Relaxed structures: P-4m2 Si3Ge(112) [diamond structure (110)] on F-43m AlSb(110)

2 cells of Si3Ge(112) on 3 of AlSb(110), with [11-1] along [1-1-2]; the film is strained by −2.4% and −2.6% in the plane and +1.7% along its normal. The learned potential PET-MAD placed the film on the substrate, for up to three pairs of terminations. DFT then relaxed up to 6 Å on each side of the interface, with the rest of the substrate held and the rest of the film rigid, and the same atoms of each slab alone.

The interface (Al33Ge24H8Sb33Si72), relaxed in r2SCAN+rVV10:
170
Lattice="4.3594 6.1652 0 -8.7189 6.1652 0 0 0 60.48" pbc="T T F"
Sb -2.184 1.735 6.737
Sb -6.543 7.9 6.737
Sb -2.184 7.9 6.737
Al -0.007 0.486 7.547
Al -4.366 6.652 7.547
Al -0.007 6.652 7.547
Al -2.177 3.056 9.065
Al -6.537 9.221 9.065
Al -2.177 9.221 9.065
Sb -4.357 4.606 9.203
Sb 0.002 4.606 9.203
Sb -4.357 10.772 9.203
Sb -2.178 1.57 11.317
Sb -6.538 7.736 11.317
Sb -2.178 7.736 11.317
Al -0.001 0.02 11.363
Al -4.36 6.186 11.363
Al -0.001 6.186 11.363
Al -2.18 3.083 13.52
Al 2.18 3.083 13.52
Sb -4.359 4.624 13.52
Sb 0 4.624 13.52
Al -2.18 9.248 13.52
Sb -4.359 10.789 13.52
Al 0 0 15.7
Sb -2.18 1.541 15.7
Al -4.359 6.165 15.7
Al 0 6.165 15.7
Sb -6.539 7.707 15.7
Sb -2.18 7.707 15.7
Al -2.18 3.083 17.879
Al 2.18 3.083 17.879
Sb -4.359 4.624 17.879
Sb 0 4.624 17.879
Al -2.18 9.248 17.879
Sb -4.359 10.789 17.879
Al 0 0 20.059
Sb -2.18 1.541 20.059
Al -4.359 6.165 20.059
Al 0 6.165 20.059
Sb -6.539 7.707 20.059
Sb -2.18 7.707 20.059
Al -2.18 3.083 22.239
Al 2.18 3.083 22.239
Sb -4.359 4.624 22.239
Sb 0 4.624 22.239
Al -2.18 9.248 22.239
Sb -4.359 10.789 22.239
Al -0.025 0.069 24.341
Al -4.345 6.162 24.383
Sb -6.525 7.688 24.372
Sb -2.173 7.682 24.375
Sb -2.187 1.592 24.492
Al 0.02 6.158 24.473
Sb -4.413 10.811 26.441
Al 2.152 3.116 26.478
Sb -4.386 4.549 26.472
Al -2.241 9.291 26.475
Al -2.156 3.138 26.725
Sb 0.033 4.656 26.72
Sb -2.147 7.532 28.407
Sb -6.404 7.638 28.523
Al -4.334 6.016 28.643
Al -8.487 6.012 28.654
Sb -2.274 1.757 29.101
Al 0.094 5.694 29.232
Si 1.864 4.832 30.829
Si -4.113 4.88 30.806
Si -1.87 7.803 30.92
Ge -6.875 8.651 30.901
Si -4.611 11.655 30.946
Ge -1.789 5.42 30.964
Si 0.273 8.729 30.983
Si -0.385 1.643 31.067
Si -5.372 5.527 32.734
Ge -3.256 8.617 32.727
Si -3.245 10.964 32.74
Si -5.52 7.844 32.757
Ge 1.119 5.519 32.978
Si 1.092 7.884 32.998
Si -1.12 2.478 33.091
Si -1.083 4.772 33.088
Si -4.414 4.824 34.795
Si -2.282 7.877 34.82
Si -6.463 8.606 34.81
Ge -4.255 11.659 34.813
Si 0.075 1.671 34.891
Si 2.234 4.759 34.894
Si -2.228 5.57 34.91
Ge -0.064 8.641 34.899
Ge -1.063 2.46 36.828
Si -1.089 4.808 36.805
Ge -5.422 5.543 36.828
Si 1.111 5.533 36.817
Si 1.083 7.847 36.839
Si -5.449 7.891 36.805
Si -3.248 8.615 36.817
Si -3.277 10.929 36.839
Si -0.012 1.674 38.81
Si -4.372 4.757 38.81
Si 2.175 4.801 38.775
Ge -2.158 5.535 38.798
Si -2.184 7.884 38.775
Ge -6.517 8.618 38.798
Si 0.017 8.608 38.788
Si -4.343 11.691 38.788
Si 1.08 7.876 40.746
Si -3.279 10.959 40.746
Si -1.078 2.436 40.758
Si -1.107 4.75 40.781
Si -5.438 5.518 40.758
Ge 1.107 5.528 40.769
Si -5.467 7.832 40.781
Ge -3.253 8.611 40.769
Si -0.015 1.704 42.717
Si -4.374 4.787 42.717
Si -2.174 5.511 42.729
Si -6.533 8.594 42.729
Ge 0.012 8.603 42.74
Ge -4.348 11.686 42.74
Si 2.157 4.742 42.751
Si -2.202 7.825 42.751
Ge -1.083 2.431 44.71
Si -1.11 4.779 44.687
Ge -5.442 5.514 44.71
Si 1.091 5.504 44.7
Si 1.062 7.818 44.722
Si -5.469 7.862 44.687
Si -3.268 8.586 44.7
Si -3.297 10.9 44.722
Si -0.033 1.645 46.693
Si -4.392 4.728 46.693
Si 2.155 4.772 46.658
Ge -2.178 5.506 46.681
Si -2.205 7.855 46.658
Ge -6.537 8.589 46.681
Si -0.004 8.579 46.671
Si -4.363 11.662 46.671
Si -1.087 2.416 48.633
Si -5.447 5.499 48.633
Ge 1.091 5.512 48.646
Si 1.074 7.861 48.617
Ge -3.268 8.594 48.646
Si -3.285 10.943 48.617
Si -1.123 4.727 48.661
Si -5.483 7.809 48.661
Si -0.02 1.696 50.588
Si 2.152 4.731 50.623
Si -4.379 4.779 50.588
Si -2.179 5.499 50.596
Si -2.207 7.813 50.623
Si -6.538 8.582 50.596
Ge 0.015 8.589 50.616
Ge -4.344 11.671 50.616
Ge -1.085 2.445 52.571
Si -1.116 4.79 52.551
Ge -5.444 5.527 52.571
Si 1.087 5.492 52.556
Si 1.078 7.8 52.587
Si -5.475 7.872 52.551
Si -3.272 8.575 52.556
Si -3.281 10.883 52.587
H 1.807 4.949 53.748
H -1.853 5.321 53.735
H -2.553 8.032 53.748
H -6.213 8.404 53.735
H -0.289 1.917 53.774
H -4.649 4.999 53.774
H 0.322 8.334 53.758
H -4.038 11.417 53.758

The strained slab of P-4m2 Si3Ge(112) [diamond structure (110)] alone (Ge24H8Si72), relaxed in r2SCAN+rVV10:
104
Lattice="4.3594 6.1652 0 -8.7189 6.1652 0 0 0 38.4" pbc="T T F"
Ge -1.889 5.335 7.538
Ge -6.259 8.402 7.538
Si 0.2 8.538 7.753
Si -4.17 11.608 7.755
Si 0.377 1.492 8.441
Si 2.549 4.455 8.415
Si -3.969 4.588 8.441
Si -1.8 7.555 8.413
Si 1.116 7.877 9.838
Si -3.238 10.967 9.838
Si -1.173 4.821 9.878
Ge 1.101 5.514 9.937
Si -5.526 7.911 9.878
Ge -3.252 8.604 9.937
Si -1.058 2.491 9.961
Si -5.411 5.581 9.96
Si 0.012 1.721 11.915
Si -4.348 4.804 11.915
Si 2.176 4.779 11.948
Si -2.153 5.545 11.895
Si -2.183 7.861 11.948
Si -6.511 8.629 11.894
Ge 0.056 8.605 11.876
Ge -4.302 11.689 11.876
Ge -1.062 2.472 13.892
Si -1.089 4.82 13.869
Si 1.112 5.545 13.882
Ge -5.421 5.554 13.892
Si -5.448 7.903 13.869
Si 1.083 7.859 13.904
Si -3.247 8.627 13.882
Si -3.276 10.941 13.904
Si 2.176 4.813 15.84
Si -2.184 7.895 15.84
Si -0.012 1.686 15.875
Si -4.371 4.769 15.875
Ge -2.157 5.547 15.863
Ge -6.516 8.63 15.863
Si 0.017 8.62 15.852
Si -4.342 11.703 15.852
Si -1.078 2.448 17.823
Si -1.107 4.761 17.845
Si -5.437 5.53 17.823
Ge 1.108 5.54 17.833
Si -5.466 7.844 17.845
Si 1.081 7.888 17.811
Ge -3.252 8.623 17.833
Si -3.279 10.971 17.811
Si -0.014 1.716 19.781
Si -4.374 4.798 19.781
Si 2.158 4.754 19.816
Si -2.173 5.523 19.794
Si -2.202 7.837 19.816
Si -6.532 8.606 19.794
Ge 0.013 8.615 19.804
Ge -4.347 11.698 19.804
Ge -1.082 2.443 21.775
Si -1.109 4.791 21.752
Ge -5.442 5.526 21.775
Si 1.092 5.516 21.764
Si 1.063 7.83 21.787
Si -5.469 7.874 21.752
Si -3.268 8.598 21.764
Si -3.297 10.912 21.787
Si 2.155 4.784 23.722
Ge -2.177 5.518 23.745
Si -2.204 7.867 23.722
Ge -6.537 8.601 23.745
Si -0.003 8.591 23.735
Si -4.363 11.674 23.735
Si -0.032 1.657 23.757
Si -4.392 4.74 23.757
Si -1.087 2.428 25.698
Si -1.123 4.739 25.726
Si -5.446 5.511 25.698
Ge 1.092 5.524 25.711
Si -5.482 7.821 25.726
Si 1.075 7.873 25.681
Ge -3.268 8.606 25.711
Si -3.284 10.955 25.681
Si -0.019 1.708 27.653
Si 2.153 4.742 27.688
Si -4.379 4.791 27.653
Si -2.178 5.511 27.66
Si -2.207 7.825 27.688
Si -6.538 8.594 27.66
Ge 0.016 8.601 27.68
Ge -4.343 11.683 27.68
Ge -1.084 2.456 29.636
Si -1.115 4.801 29.615
Ge -5.443 5.539 29.636
Si 1.088 5.504 29.621
Si -5.474 7.884 29.615
Si -3.272 8.586 29.621
Si 1.079 7.812 29.651
Si -3.281 10.894 29.651
H -0.289 1.928 30.838
H -4.648 5.011 30.838
H 1.807 4.961 30.812
H -1.853 5.333 30.799
H -2.552 8.044 30.812
H 0.322 8.346 30.822
H -6.212 8.416 30.799
H -4.037 11.429 30.822
